Relaxed structures: Tl2ZrSe3

One point defect at a time was put into Tl2ZrSe3: Se vacancy (3-fold site); Zr vacancy; Ar interstitial. The perfect cell has 24 atoms. Its lattice was held, and the atoms relaxed.

Tl2ZrSe3 (P21/m), relaxed in LDA (CP2K):
{"group": "P2_1/m", "cell": {"a": 7.887, "b": 3.848, "c": 10.471, "beta": 96.41}, "sites": [["Se", "2e", 0.1246, 0.75, 0.6887], ["Se", "2e", 0.3013, 0.25, 0.9876], ["Se", "2e", 0.4452, 0.75, 0.2927], ["Tl", "2e", 0.0684, 0.75, 0.1576], ["Tl", "2e", 0.2527, 0.25, 0.4986], ["Zr", "2e", 0.4102, 0.75, 0.8347]]}

A neutral Se vacancy (3-fold site) in Tl2ZrSe3 (P21/m), 24-atom cell, relaxed in HSE06 (our DFT code):
23
Lattice="0 -7.8894 0 8.1993 0 -0.0308 -1.2711 3.9447 10.8937" pbc="T T T"
Se 5.691 -0.986 0.107
Tl 0.373 -4.931 1.616
Tl 0.223 -0.986 1.769
Zr 4.514 -7.199 1.867
Zr 4.514 -2.663 1.867
Se 3.473 -4.931 2.811
Se 6.733 -2.998 3.207
Se 6.733 1.026 3.207
Se 3.219 -0.986 3.332
Tl 5.41 -4.931 5.184
Tl 5.639 -0.986 5.293
Tl 1.454 -3.077 5.571
Tl 1.454 1.105 5.571
Se 0.162 -0.986 7.462
Se 0.187 -4.931 7.719
Se 3.629 -2.931 7.781
Se 3.629 0.958 7.781
Zr 2.179 -0.986 8.902
Zr 2.352 2.959 9.092
Tl 6.492 -2.979 9.355
Tl 6.492 1.007 9.355
Se 1.444 -2.877 10.695
Se 1.444 0.905 10.695

A neutral Se vacancy (3-fold site) in Tl2ZrSe3 (P21/m), 24-atom cell, relaxed in PBEsol (our DFT code):
23
Lattice="0 -7.7565 0 7.9778 0 0.0018 -1.1951 3.8783 10.5282" pbc="T T T"
Se 5.59 -0.97 0.108
Tl 0.222 -4.848 1.432
Tl 0.335 -0.97 1.654
Zr 4.432 -7.017 1.845
Zr 4.432 -2.679 1.845
Se 3.336 -4.848 2.831
Se 6.634 -2.948 3.191
Se 6.634 1.008 3.191
Se 3.157 -0.97 3.269
Tl 5.331 -4.848 5.202
Tl 1.402 -3.046 5.294
Tl 5.501 -0.97 5.264
Tl 1.402 1.107 5.294
Se 0.163 -0.97 7.192
Se 0.126 -4.848 7.421
Se 3.622 -2.896 7.449
Se 3.622 0.957 7.449
Zr 2.199 -0.97 8.619
Zr 2.31 2.909 8.764
Tl 6.298 -2.857 9.077
Tl 6.298 0.918 9.077
Se 1.4 -2.836 10.378
Se 1.4 0.897 10.378

A neutral Se vacancy (3-fold site) in Tl2ZrSe3 (P21/m), 24-atom cell, relaxed in r2SCAN (our DFT code):
23
Lattice="0 -7.8965 0 8.1703 0 -0.0205 -1.2535 3.9483 10.7358" pbc="T T T"
Se 5.683 -0.987 0.115
Tl 0.291 -4.935 1.542
Tl 0.269 -0.987 1.722
Zr 4.515 -7.175 1.876
Zr 4.515 -2.696 1.876
Se 3.468 -4.935 2.846
Se 6.744 -2.992 3.215
Se 6.744 1.018 3.215
Se 3.226 -0.987 3.318
Tl 5.463 -4.935 5.243
Tl 5.624 -0.987 5.34
Tl 1.42 -3.098 5.392
Tl 1.42 1.124 5.392
Se 0.166 -0.987 7.317
Se 0.163 -4.935 7.579
Se 3.638 -2.938 7.615
Se 3.638 0.964 7.615
Zr 2.195 -0.987 8.758
Zr 2.35 2.961 8.934
Tl 6.443 -2.95 9.224
Tl 6.443 0.976 9.224
Se 1.452 -2.88 10.552
Se 1.452 0.906 10.552

A neutral Zr vacancy in Tl2ZrSe3 (P21/m), 24-atom cell, relaxed in HSE06 (our DFT code):
23
Lattice="0 -7.8894 0 8.1993 0 -0.0308 -1.2711 3.9447 10.8937" pbc="T T T"
Se 5.799 -4.931 0.24
Se 6.061 -0.986 0.627
Tl 1.093 -4.931 1.041
Zr 4.537 -6.878 1.618
Zr 4.537 -2.984 1.618
Tl -0.096 -0.986 2.814
Se 3.125 -0.986 2.88
Se 3.277 -4.931 2.961
Se 6.182 -3.048 3.912
Se 6.182 1.075 3.912
Tl 4.783 -0.986 5.164
Tl 1.307 -3.063 5.554
Tl 1.307 1.091 5.554
Tl 5.523 -4.931 5.898
Se 4.011 -2.742 7.159
Se 4.011 0.77 7.159
Se -0.413 -4.931 7.301
Se 0.475 -0.986 7.583
Tl 6.69 -2.895 9.148
Zr 2.56 -0.986 9.085
Tl 6.69 0.923 9.148
Se 1.601 -3.016 10.447
Se 1.601 1.044 10.447

A neutral Zr vacancy in Tl2ZrSe3 (P21/m), 24-atom cell, relaxed in PBEsol (our DFT code):
23
Lattice="0 -7.7565 0 7.9778 0 0.0018 -1.1951 3.8783 10.5282" pbc="T T T"
Se 5.654 -4.848 0.189
Se 5.815 -0.97 0.382
Tl 0.962 -4.848 1.212
Zr 4.426 -6.768 1.601
Zr 4.426 -2.928 1.601
Tl 0 -0.97 2.347
Se 3.067 -0.97 2.923
Se 3.261 -4.848 3.056
Se 6.257 -2.995 3.676
Se 6.257 1.056 3.676
Tl 4.903 -0.97 5.105
Tl 1.313 -2.989 5.318
Tl 1.313 1.05 5.318
Tl 5.355 -4.848 5.722
Se -0.252 -4.848 7.073
Se 3.882 -2.684 7.061
Se 3.882 0.745 7.061
Se 0.327 -0.97 7.291
Zr 2.425 -0.97 8.812
Tl 6.482 -2.882 8.89
Tl 6.482 0.943 8.89
Se 1.442 -2.992 10.185
Se 1.442 1.052 10.185

A neutral Zr vacancy in Tl2ZrSe3 (P21/m), 24-atom cell, relaxed in r2SCAN (our DFT code):
23
Lattice="0 -7.8965 0 8.1703 0 -0.0205 -1.2535 3.9483 10.7358" pbc="T T T"
Se 5.759 -4.935 0.215
Se 5.98 -0.987 0.496
Tl 1.013 -4.935 1.174
Zr 4.523 -6.894 1.61
Zr 4.523 -2.977 1.61
Tl -0.039 -0.987 2.567
Se 3.148 -0.987 2.917
Se 3.315 -4.935 3.011
Se 6.281 -3.027 3.819
Se 6.281 1.053 3.819
Tl 4.886 -0.987 5.178
Tl 1.319 -3.075 5.414
Tl 1.319 1.101 5.414
Tl 5.528 -4.935 5.806
Se 3.984 -2.762 7.116
Se 3.984 0.788 7.116
Se -0.348 -4.935 7.211
Se 0.417 -0.987 7.412
Tl 6.651 -2.905 9.042
Zr 2.49 -0.987 8.951
Tl 6.651 0.931 9.042
Se 1.519 -3.006 10.345
Se 1.519 1.031 10.345

A neutral Zr vacancy in Tl2ZrSe3 (P21/m), 24-atom cell, relaxed in LDA (CP2K):
23
Lattice="0 -7.6952 0 7.8867 0 0.0052 -1.1765 3.8476 10.4044" pbc="T T T"
Se 5.583 -4.809 0.182
Se 5.715 -0.962 0.325
Tl 0.9 -4.809 1.272
Zr 4.373 -6.722 1.592
Zr 4.373 -2.897 1.592
Tl 0.062 -0.962 2.188
Se 3.051 -0.962 2.942
Se 3.239 -4.81 3.064
Se 6.253 -2.943 3.595
Se 6.253 1.019 3.595
Tl 4.905 -0.962 5.111
Tl 1.313 -2.97 5.252
Tl 1.313 1.046 5.252
Tl 5.319 -4.809 5.586
Se -0.233 -4.81 7.002
Se 3.821 -2.699 7.014
Se 3.821 0.775 7.014
Se 0.29 -0.962 7.18
Zr 2.378 -0.962 8.715
Tl 6.388 -2.859 8.785
Tl 6.388 0.935 8.785
Se 1.386 -2.966 10.093
Se 1.386 1.042 10.093

A neutral Ar interstitial in Tl2ZrSe3 (P21/m), 24-atom cell, relaxed in HSE06 (our DFT code):
25
Lattice="0 -7.8894 0 8.1993 0 -0.0308 -1.2711 3.9447 10.8937" pbc="T T T"
Se 5.711 -4.963 0.121
Se 5.711 -0.954 0.121
Zr 4.656 -2.959 1.619
Zr 4.613 -6.903 1.722
Tl 0.322 -5.055 1.723
Tl 0.322 -0.862 1.723
Se 3.279 -4.895 2.924
Se 3.279 -1.022 2.924
Se 6.827 -2.959 3.066
Se 6.636 0.986 3.286
Tl 5.272 -4.611 5.034
Tl 5.272 -1.306 5.034
Tl 1.526 -2.959 5.66
Tl 1.577 0.986 5.727
Ar 6.46 0.986 6.517
Se 0.324 -4.857 7.652
Se 0.324 -1.06 7.652
Se 3.694 -2.959 7.844
Se 3.622 0.986 7.899
Tl 6.663 -2.959 9.144
Zr 2.374 -1.007 9.14
Zr 2.374 2.98 9.14
Tl 6.652 0.986 9.572
Se 1.314 -2.959 10.736
Se 1.322 0.986 10.73

A neutral Ar interstitial in Tl2ZrSe3 (P21/m), 24-atom cell, relaxed in PBEsol (our DFT code):
25
Lattice="0 -7.7565 0 7.9778 0 0.0018 -1.1951 3.8783 10.5282" pbc="T T T"
Se 5.605 -4.859 0.129
Se 5.605 -0.958 0.129
Tl 0.354 -4.915 1.627
Tl 0.354 -0.903 1.627
Zr 4.52 -6.787 1.697
Zr 4.543 -2.909 1.652
Se 3.144 -4.829 2.931
Se 3.144 -0.989 2.931
Se 6.686 -2.909 3.132
Se 6.586 0.97 3.169
Tl 5.068 -4.516 5.062
Tl 5.068 -1.301 5.062
Tl 1.468 -2.909 5.308
Tl 1.584 0.97 5.402
Ar 6.416 0.97 6.225
Se 0.309 -4.733 7.347
Se 0.309 -1.084 7.347
Se 3.657 -2.909 7.547
Se 3.607 0.97 7.561
Zr 2.337 -0.977 8.841
Zr 2.337 2.916 8.841
Tl 6.469 -2.909 8.907
Tl 6.498 0.97 9.219
Se 1.266 -2.909 10.42
Se 1.279 0.97 10.419

A neutral Ar interstitial in Tl2ZrSe3 (P21/m), 24-atom cell, relaxed in r2SCAN (our DFT code):
25
Lattice="0 -7.8965 0 8.1703 0 -0.0205 -1.2535 3.9483 10.7358" pbc="T T T"
Se 5.695 -4.959 0.122
Se 5.695 -0.964 0.122
Zr 4.649 -2.961 1.643
Zr 4.618 -6.909 1.729
Tl 0.35 -5.046 1.696
Tl 0.35 -0.876 1.696
Se 3.278 -4.908 2.96
Se 3.278 -1.014 2.96
Se 6.829 -2.961 3.09
Se 6.67 0.987 3.255
Tl 5.265 -4.596 5.092
Tl 5.265 -1.327 5.092
Tl 1.494 -2.961 5.447
Tl 1.53 0.987 5.518
Ar 6.465 0.987 6.442
Se 0.315 -4.835 7.49
Se 0.315 -1.087 7.49
Se 3.687 -2.961 7.686
Se 3.593 0.987 7.702
Tl 6.632 -2.961 9.027
Zr 2.364 -1.003 8.977
Zr 2.364 2.977 8.977
Tl 6.624 0.987 9.465
Se 1.32 -2.961 10.591
Se 1.326 0.987 10.586
